Relaxed crystal structures

MoSb2O6 (P-1), relaxed in r2SCAN+rVV10:
{"group": "P-1", "cell": {"a": 7.443, "b": 7.476, "c": 10.119, "alpha": 70.41, "beta": 70.95, "gamma": 83.04}, "sites": [["Mo", "2i", 0.2237, 0.2773, 0.0149], ["Mo", "2i", 0.2717, 0.781, -0.0008], ["Sb", "2i", 0.0654, 0.1209, 0.6742], ["Sb", "2i", 0.126, 0.5658, 0.67], ["Sb", "2i", 0.3843, 0.9181, 0.3354], ["Sb", "2i", 0.4199, 0.3767, 0.3334], ["O", "2i", 0.0251, 0.7289, 0.9395], ["O", "2i", 0.0813, 0.7279, 0.1863], ["O", "2i", 0.1274, 0.7964, 0.4331], ["O", "2i", 0.1972, 0.3742, 0.5633], ["O", "2i", 0.2303, 0.0269, 0.9396], ["O", "2i", 0.2414, 0.0807, 0.1839], ["O", "2i", 0.2633, 0.4693, 0.0655], ["O", "2i", 0.2725, 0.4048, 0.8126], ["O", "2i", 0.3057, 0.1156, 0.4359], ["O", "2i", 0.3851, 0.6904, 0.5611], ["O", "2i", 0.403, 0.7575, 0.8157], ["O", "2i", 0.4694, 0.7696, 0.0612]]}

Ba2ZnMoO6 (Fm-3m), relaxed in r2SCAN+rVV10:
{"group": "Fm-3m", "cell": {"a": 8.08}, "sites": [["Ba", "8c", 0.25, 0.25, 0.25], ["Zn", "4a", 0, 0, 0], ["Mo", "4b", 0.5, 0.5, 0.5], ["O", "24e", 0.2621, 0, 0]]}

SrMo2O4(AsO4)2 (P21/c), relaxed in r2SCAN+rVV10:
{"group": "P2_1/c", "cell": {"a": 6.565, "b": 6.805, "c": 10.45, "beta": 91.91}, "sites": [["Sr", "2a", 0, 0, 0], ["Mo", "4e", 0.2541, 0.0462, 0.6649], ["As", "4e", 0.242, 0.0375, 0.3446], ["O", "4e", 0.0454, 0.6236, 0.8381], ["O", "4e", 0.2132, 0.6806, 0.0962], ["O", "4e", 0.2219, 0.1846, 0.4719], ["O", "4e", 0.2462, 0.1435, 0.1993], ["O", "4e", 0.2645, 0.5096, 0.3239], ["O", "4e", 0.4603, 0.5951, 0.8626]]}
